Relaxed structures: amorphous W50B38Co7Ti5

A learned potential made each cell by melting and quenching, and DFT then relaxed it at 0 K.

A cell of the glass, with its volume free (B37Co7Ti5W49), relaxed in r2SCAN:
98
Lattice="10.532 0 0 0 10.532 0 0 0 10.532" pbc="T T T"
W 5.378 0.651 0.019
W 10.297 2.384 0.115
W 2.489 2.591 0.161
W 3.618 5.151 0.367
W 9.906 7.189 0.495
Co 1.956 6.948 0.587
W 7.644 9.288 0.652
W 6.554 6.766 0.769
B 1.074 8.737 0.791
B 9.063 0.649 0.994
W 7.453 2.377 1.034
B 5.283 2.335 1.427
W 8.585 4.794 1.385
B 2.83 8.752 1.427
W 0.686 4.63 1.451
W 1.22 0.257 1.809
B 3.884 3.391 1.776
W 5.215 9.391 1.908
B 8.311 7.276 2.042
Ti 5.844 4.404 2.051
B 7.85 0.389 2.238
B 1.301 2.513 2.196
W 3.597 1.272 2.285
W 4.265 7.02 2.273
B 2.269 5.788 2.373
W 9.646 9.379 2.475
B 3.725 4.918 2.659
W 9.584 2.067 2.807
W 1.36 7.822 2.905
B 7.706 3.509 3.062
W 6.318 1.65 3.376
W 9.832 6.481 3.436
B 9.236 4.223 3.607
W 7.448 8.637 3.641
W 3.157 9.555 3.76
B 0.854 9.847 3.833
B 8.24 0.42 3.878
B 4.936 5.51 3.89
W 7.269 5.845 3.913
W 0.938 4.103 3.987
B 5.392 10.04 4.03
W 3.784 3.427 4.261
B 6.16 3.836 4.278
W 1.54 1.454 4.377
B 3.898 1.189 4.451
W 2.806 6.205 4.602
W 5.288 7.828 4.822
B 8.813 7.218 5.201
Ti 8.822 2.408 5.296
W 9.71 10.095 5.302
Co 9.22 4.806 5.564
W 6.82 10.528 5.597
B 7.177 4.337 5.65
W 1.513 8.955 5.886
B 3.207 1.949 5.967
W 5.715 2.416 6.044
W 0.564 6.43 6.005
W 5.147 5.299 6.143
B 7.755 8.537 6.072
W 4.161 10.337 6.131
B 3.786 3.483 6.612
W 1.59 3.769 6.56
W 7.511 6.355 6.77
Co 9.615 8.11 6.847
W 1.134 1.094 6.965
B 9.414 0.99 7.086
B 7.733 1.602 7.13
W 3.465 7.157 7.102
W 5.745 8.57 7.488
B 10.28 9.83 7.611
Co 8.243 9.993 7.608
B 1.839 5.795 7.661
B 5.033 3.622 7.808
W 7.231 3.788 7.835
Co 6.047 0.714 7.981
W 9.743 2.971 7.957
Co 2.94 9.444 7.966
Co 3.433 4.671 8.245
Ti 3.509 1.787 8.27
B 1.21 10.067 8.536
W 0.939 7.76 8.587
B 1.287 2.719 8.709
B 4.529 10.211 8.714
W 5.691 6.007 8.884
W 8.24 7.964 8.886
B 2.717 6.378 9.145
W 8.923 5.488 9.19
B 6.793 9.79 9.159
B 1.233 1.119 9.389
Ti 8.082 1.168 9.357
W 1.019 4.866 9.415
B 6.207 8.202 9.685
W 5.231 3.306 9.916
B 8.422 3.445 9.864
W 4.046 8.009 9.961
W 10.226 9.91 10.097
B 7.022 4.598 10.262
Ti 2.821 10.279 10.277

A cell of the glass, with its volume free (B39Co7Ti5W51), relaxed in r2SCAN:
102
Lattice="10.6648 0 0 0 10.6648 0 0 0 10.6648" pbc="T T T"
W 8.796 1.343 0.246
B 6.836 6.931 0.263
Ti 8.712 6.018 0.435
B 0.47 1.402 0.496
W 4.951 2.222 0.524
W 2.083 4.495 0.627
B 6.541 0.347 0.77
W 0.79 7.205 0.79
W 2.692 9.13 0.754
B 0.006 5.132 1.147
W 5.853 5.136 1.066
B 9.354 8.254 1.097
B 5.805 9.424 1.128
B 1.29 0.106 1.399
Co 8.578 3.939 1.579
W 3.34 6.499 1.641
W 2.486 1.96 1.838
W 6.902 2.371 2.127
W 8.413 10.252 2.238
W 0.021 3.2 2.266
W 7.065 7.718 2.317
B 9.111 1.669 2.414
Co 4.687 8.373 2.486
B 4.657 2.001 2.69
W 0.271 9.1 2.69
B 2.229 10.415 2.84
Ti 5.734 0.032 2.946
W 9.669 6.436 2.88
W 4.119 4.092 2.972
B 5.2 6.215 3.008
B 2.655 8.484 2.978
B 1.414 7.295 3.195
W 1.481 5.133 3.287
W 7.222 5.157 3.426
B 3.749 9.759 3.491
W 0.311 0.893 3.563
B 8.887 8.485 3.633
B 7.376 9.391 4.034
W 3.572 1.103 4.385
W 8.473 2.247 4.413
Co 1.765 2.903 4.443
W 3.446 6.633 4.374
W 5.855 2.631 4.53
B 5.199 4.916 4.719
B 5.823 6.585 4.682
B 8.824 5.965 4.922
W 10.156 4.304 4.965
W 5.093 8.76 5.033
W 10.657 7.468 5.137
W 2.184 9.474 5.071
W 9.355 10.06 5.241
W 7.598 7.711 5.508
B 0.724 0.275 5.636
W 6.643 0.09 5.682
Co 10.541 1.902 6.051
W 7.071 4.788 6.062
Ti 3.813 3.765 6.202
B 4.783 1.608 6.275
B 1.382 3.378 6.338
B 8.607 1.189 6.355
B 8.92 3.122 6.457
W 1.582 5.667 6.549
W 4.803 6.196 6.73
B 1.775 8.053 6.665
B 3.569 8.372 6.655
W 2.336 1.335 6.803
B 9.353 8.472 6.944
Co 4.275 10.402 6.897
W 9.252 6.105 7.11
W 6.89 2.348 7.195
Co 10.459 3.892 7.47
B 0.39 7.438 7.499
B 2.612 9.653 7.497
W 0.451 9.807 7.561
B 6.009 0.267 7.848
B 7.901 8.035 7.842
B 5.742 4.251 7.885
W 5.771 8.588 7.855
B 8.55 3.771 8.027
W 8.431 10.439 8.07
B 2.934 5.761 8.245
W 4.522 2.088 8.509
W 2.011 3.554 8.515
W 0.055 1.473 8.745
B 8.507 2.057 8.816
B 4.29 6.858 8.751
W 6.828 6.243 8.856
W 2.297 7.965 8.974
B 8.888 5.156 9.064
W 0.577 5.772 9.177
W 9.694 7.898 9.238
Co 6.786 1.105 9.531
W 4.352 4.722 9.528
Ti 2.362 0.581 9.662
Ti 7.121 3.607 9.829
W 4.926 10.255 9.781
W 10.066 3.57 10.134
B 3.125 2.764 10.25
B 1.436 2.546 10.406
W 7.568 9.022 10.366
W 4.925 7.719 10.579
W 10.497 9.954 10.62

A cell of the glass, with its volume free (B37Co7Ti5W49), relaxed in r2SCAN:
98
Lattice="10.5245 0 0 0 10.5245 0 0 0 10.5245" pbc="T T T"
W 7.809 5.808 0.019
Ti 0.804 8.519 0.037
W 7.887 8.527 0.056
W 4.89 2.184 0.218
W 5.374 9.608 0.248
B 3.733 6.374 0.264
W 9.407 1.638 0.371
B 9.303 3.945 0.372
B 7.429 3.266 0.508
B 2.879 9.645 0.471
W 1.684 1.24 0.626
B 2.016 6.172 0.748
B 9.5 7.136 0.914
Co 5.686 6.857 1.242
B 0.099 10.35 1.207
B 4.36 3.926 1.374
B 7.588 10.261 1.363
Ti 0.757 3.854 1.519
B 9.588 5.411 1.511
B 2.996 2.934 1.581
W 3.318 7.977 1.896
W 3.957 0.478 2.005
Co 6.183 4.409 2.02
W 6.801 1.639 2.109
W 9.308 8.937 2.344
W 0.645 6.829 2.464
W 8.61 3.669 2.583
Ti 3.103 5.169 2.692
W 8.03 6.528 2.725
W 6.08 8.867 2.736
W 1.622 9.792 2.76
W 9.912 1.05 2.903
B 7.793 10.52 3.116
B 5.645 6.211 3.185
W 4.494 2.754 3.336
W 1.841 2.287 3.357
B 3.902 9.507 3.642
B 6.797 5 3.787
B 6.719 3.237 3.871
B 3.149 0.583 4.116
W 3.963 7.357 4.238
W 5.543 0.466 4.434
B 10.168 2.872 4.378
W 0.684 4.907 4.436
Co 0.16 9.114 4.543
Co 7.924 9.238 4.593
B 2.77 3.917 4.72
W 8.203 1.623 4.799
W 9.509 7.123 5.023
B 2.824 5.627 5.09
W 8.436 4.586 5.163
W 4.878 4.698 5.176
W 6.68 6.795 5.167
W 0.879 0.745 5.404
B 1.321 2.98 5.479
Co 6.041 2.562 5.66
Co 5.728 8.904 5.734
W 3.086 9.515 5.731
W 3.452 2.058 5.836
B 6.981 0.055 6.079
W 1.506 7.159 6.102
B 8.018 8.239 6.372
B 0.689 9.225 6.532
W 9.151 10.257 6.655
W 9.849 2.684 6.766
B 7.477 3.384 6.812
B 8.342 6.421 6.774
W 4.099 6.923 6.768
B 2.46 0.531 7.146
B 1.479 2.114 7.142
Ti 2.436 4.379 7.078
W 5.064 0.513 7.29
W 10.289 5.314 7.273
Co 7.436 1.544 7.424
W 6.478 5.441 7.543
B 4.864 8.857 7.486
W 5.131 3.179 7.934
B 1.322 8.576 8.035
Ti 9.747 7.98 8.104
W 7.026 9.339 8.1
W 0.554 0.24 8.4
B 4.183 5.309 8.384
B 8.588 5.86 8.473
B 9.125 1.382 8.589
W 2.981 1.899 8.75
B 7.478 7.196 8.718
W 3.164 9.497 8.68
W 2.21 6.675 8.793
W 8.199 3.603 8.918
B 8.976 10.1 9.106
W 0.412 3.024 9.182
W 5.28 7.289 9.187
W 7.107 1.001 9.831
W 0.062 5.645 9.964
B 3.646 0.456 10.236
W 2.842 4.265 10.184
W 5.473 4.773 10.158
B 3.357 8.048 10.275

A cell of the glass, with its volume free (B39Co7Ti5W51), relaxed in r2SCAN:
102
Lattice="10.6517 0 0 0 10.6517 0 0 0 10.6517" pbc="T T T"
W 7.944 3.535 0.072
Co 5.318 6.894 0.135
W 1.136 5.595 0.379
B 9.991 2.345 0.521
B 6.594 8.363 0.533
Co 6.531 10.388 0.514
B 10.391 0.337 0.677
B 0.797 3.369 0.665
W 3.128 3.159 0.928
B 9.831 7.812 1.01
B 4.559 0.494 1.073
B 0.927 7.785 1.084
W 7.802 6.506 1.171
W 5.996 2.143 1.321
W 5.489 4.706 1.286
B 3.311 5.48 1.278
B 2.236 9.132 1.441
W 8.459 1.085 1.653
W 4.589 8.975 1.723
Co 2.615 0.48 1.832
W 9.666 4.252 1.832
B 4.496 6.633 2.017
B 7.499 4.608 2.35
B 6.131 10.616 2.332
W 7.881 8.983 2.434
W 0.237 9.534 2.372
W 0.497 1.791 2.504
W 2.35 7.124 2.577
W 1.542 4.423 2.673
B 4.482 3.105 2.811
B 2.835 2.385 2.925
W 10.348 6.843 2.944
B 9.415 0.128 3.479
W 4.595 0.949 3.538
W 6.314 6.326 3.518
B 4.333 7.525 3.545
B 2.29 1.051 3.832
W 6.505 3.219 3.798
B 8.315 7.131 3.769
B 10.453 3.568 3.911
W 3.999 5.077 3.866
W 2.907 9.406 3.911
W 7.126 0.113 4.272
W 8.953 2.082 4.39
W 8.689 4.934 4.406
B 0.248 5.131 4.44
B 1.803 5.845 4.44
B 7.011 8.305 4.418
B 0.769 8.6 4.565
B 2.966 7.13 4.733
Ti 9.176 8.911 4.853
W 0.584 0.239 4.952
Ti 1.942 3.28 5.016
B 4.479 3.09 5.195
B 4.966 10.312 5.339
W 5.038 7.305 5.689
Co 7.811 6.988 5.782
W 6.159 4.721 5.929
W 10.649 6.852 5.934
W 3.175 1.11 5.974
B 7.965 3.407 6.03
Ti 6.164 1.59 6.16
W 2.361 8.582 6.353
B 0.114 9.221 6.357
W 6.725 9.25 6.427
Co 9.954 3.225 6.509
W 2.919 5.539 6.496
W 9.083 0.45 6.658
B 0.456 4.822 6.96
W 8.757 5.4 7.414
B 6.525 6.697 7.351
B 4.926 5.56 7.513
W 4.274 10.084 7.549
W 1.799 3.129 7.667
Ti 4.608 3.264 7.677
Ti 1.206 0.046 7.793
B 0.687 8.403 7.797
W 9.152 8.566 7.845
B 10.548 1.921 7.869
W 7.471 2.865 8.179
W 4.292 7.482 8.284
B 3.12 1.333 8.355
W 1.319 6.348 8.413
B 2.284 8.644 8.619
W 7.058 10.558 8.567
W 6.489 5.286 9.127
Co 7.078 7.741 9.149
W 10.215 3.777 9.22
W 9.362 0.984 9.448
B 3.217 2.758 9.382
W 3.657 5.045 9.458
W 5.068 1.288 9.622
B 1.766 3.783 9.814
W 9.311 6.309 9.833
Co 5.228 9.132 9.763
B 5.527 3.44 9.962
W 1.339 1.491 10.129
W 0.541 9.112 10.065
W 3.086 10.235 10.147
B 7.304 1.379 10.198
W 8.651 9.232 10.51
W 2.948 7.551 10.569

A cell of the glass, with its volume free (B37Co7Ti5W49), relaxed in r2SCAN:
98
Lattice="10.5154 0 0 0 10.5154 0 0 0 10.5154" pbc="T T T"
B 3.532 7.717 0.056
B 8.651 1.02 0.414
W 1.682 3.603 0.441
Ti 9.823 5.451 0.426
W 1.88 6.322 0.623
B 9.038 7.696 0.674
B 4 3.244 0.758
W 7.186 5.57 0.976
W 7.893 2.939 1.149
W 4.707 9.464 1.156
B 0.225 7.621 1.293
B 1.607 0.194 1.383
B 10.156 3.168 1.361
W 7.094 8.343 1.528
Ti 9.968 9.836 1.539
W 5.307 1.55 1.588
B 0.801 1.862 1.921
B 3.086 4.783 1.935
B 3.195 0.352 2.012
B 7.942 0.699 1.967
W 4.525 6.658 2.07
B 9.076 4.546 2.206
W 5.469 4.129 2.53
Ti 2.401 8.548 2.489
W 2.929 2.559 2.666
B 6.302 10.232 2.683
B 2.425 6.22 2.833
W 9.103 6.844 2.909
W 0.701 4.533 2.952
B 6.704 6.478 3.067
W 9.594 2.059 3.43
W 1.554 0.554 3.643
Co 0.155 8.842 3.561
W 8.282 9.561 3.635
W 6.902 1.755 3.752
W 5.261 8.441 3.844
W 4.381 0.407 3.924
W 7.949 4.532 4.016
B 4.69 2.657 4.164
W 3.176 4.618 4.311
W 0.936 6.701 4.402
B 10.123 0.034 4.483
B 1.156 2.894 4.465
B 3.04 9.175 4.581
B 6.024 3.649 4.759
W 5.311 5.889 4.859
B 8.674 0.669 5.131
B 10.008 3.576 5.075
B 9.68 7.947 5.108
W 7.564 7.12 5.195
W 6.769 10.06 5.674
W 2.884 2.032 5.791
W 3.191 7.181 5.793
W 1.151 9.354 5.837
B 5.478 8.001 5.967
W 0.13 1.523 6.131
Ti 8.079 2.585 6.099
W 5.457 2.028 6.208
W 1.25 4.58 6.171
Co 9.205 5.09 6.297
W 4.16 9.86 6.421
W 6.466 4.64 6.845
B 8.658 0.379 6.946
Co 0.476 7.026 6.861
W 8.756 8.518 7.147
B 9.976 3.466 7.218
W 3.738 4.278 7.222
B 7.902 6.336 7.23
B 6.098 8.759 7.45
W 5.148 6.784 7.76
W 2.163 0.18 7.9
B 6.876 2.674 7.956
B 9.418 6.332 8.049
B 1.121 8.707 7.971
Co 10.264 10.244 8.11
W 6.608 0.391 8.187
Co 4.15 1.618 8.224
Ti 1.422 2.708 8.298
W 2.524 6.833 8.401
Co 0.404 5.081 8.703
W 8.83 1.824 8.778
W 8.272 4.408 8.81
B 2.387 4.698 9.038
W 4.344 9.325 9.02
B 6.215 5.392 9.306
W 7.673 7.235 9.31
B 3.452 3.289 9.369
W 10.44 7.684 9.456
W 5.837 2.985 9.842
W 8.553 9.691 9.848
B 5.316 0.599 10.01
B 10.067 3.356 9.976
B 6.385 9.356 10.063
W 0.427 1.178 10.239
W 1.851 9.184 10.195
W 4.204 5.245 10.286
Co 5.499 7.354 10.317
W 3.158 1.233 10.452

A cell of the glass, with its volume free (B39Co7Ti5W51), relaxed in r2SCAN:
102
Lattice="10.663 0 0 0 10.663 0 0 0 10.663" pbc="T T T"
Ti 7.044 2.929 0.34
B 10.417 6.588 0.333
B 2.443 8.084 0.323
B 9.43 10.376 0.408
W 9.452 4.54 0.585
W 3.814 2.342 0.776
B 7.32 5.099 0.892
B 6.154 6.361 0.912
B 0.742 7.872 0.884
W 3.673 9.987 0.901
B 8.487 8.798 1.211
W 6.229 8.608 1.327
B 2.021 0.681 1.36
B 0.6 3.794 1.605
Ti 3.852 6.747 1.592
W 9.446 2.111 1.724
W 7.642 0.221 1.859
B 5.625 1.669 1.943
B 7.881 4.116 2.252
W 5.628 4.534 2.302
W 10.534 10.095 2.267
W 2.712 4.465 2.387
W 0.562 6.034 2.388
Ti 8.252 6.544 2.412
Co 1.996 8.28 2.377
B 4.117 8.747 2.696
W 1.305 2.099 2.81
B 10.36 8.013 3.194
W 7.126 2.317 3.434
W 4.08 2.439 3.479
W 9.702 4.066 3.537
W 5.758 7.262 3.521
W 5.355 10.427 3.516
W 2.571 10.41 3.625
W 8.222 8.962 3.663
B 2.352 6.288 3.751
Co 9.237 0.816 4.161
B 1.146 7.521 4.159
B 0.527 0.542 4.398
B 7.365 0.245 4.497
W 7.255 4.976 4.508
B 5.602 3.444 4.668
W 4.128 5.194 4.728
B 10.56 2.398 4.775
W 1.55 4.132 4.79
W 3.487 8.015 4.767
B 3.982 0.969 4.895
W 9.722 6.577 4.852
B 7.478 7.127 4.902
W 10.509 9.199 5.198
Co 1.939 1.744 5.265
W 6.182 9.077 5.623
B 1.491 10.528 5.733
W 6.015 1.362 5.919
W 8.41 2.836 5.9
B 8.377 8.155 5.953
Co 10.212 4.503 6.209
Ti 1.34 6.48 6.25
W 3.848 2.743 6.399
W 5.696 6.605 6.422
W 3.606 10.297 6.415
Co 6.104 4.025 6.47
B 2.815 4.687 6.619
W 8.331 10.333 6.647
W 10.378 1.327 6.715
B 4.466 8.346 7.036
B 1.983 1.022 7.14
B 4.424 4.677 7.305
W 7.979 5.828 7.263
B 7.289 8.221 7.696
W 1.205 9.587 7.689
W 1.511 3.13 7.769
B 10.16 6.045 7.808
W 3.376 6.524 7.785
W 9.589 8.208 7.816
B 7.369 3.764 7.984
W 5.733 10.198 8.032
B 0.952 5.219 8.285
B 5.987 5.019 8.35
W 7.787 1.611 8.457
W 9.603 3.777 8.534
B 0.988 0.96 8.635
W 5.316 2.809 8.715
Co 9.87 0.036 9.038
W 3.215 0.988 8.958
W 3.464 8.91 9.056
W 1.119 7.294 9.208
W 5.689 7.201 9.314
B 3.006 3.154 9.504
B 10.376 5.592 9.562
W 7.683 9.513 9.663
B 3.177 6.728 10.059
B 5.343 9.249 10.114
B 9.235 2.424 10.177
Ti 8.165 6.727 10.151
W 4.579 4.86 10.298
W 1.752 4.778 10.403
Co 9.845 8.523 10.408
W 5.793 0.689 10.53
B 8.288 0.968 10.51
W 0.931 2.161 10.525
W 1.189 9.985 10.489
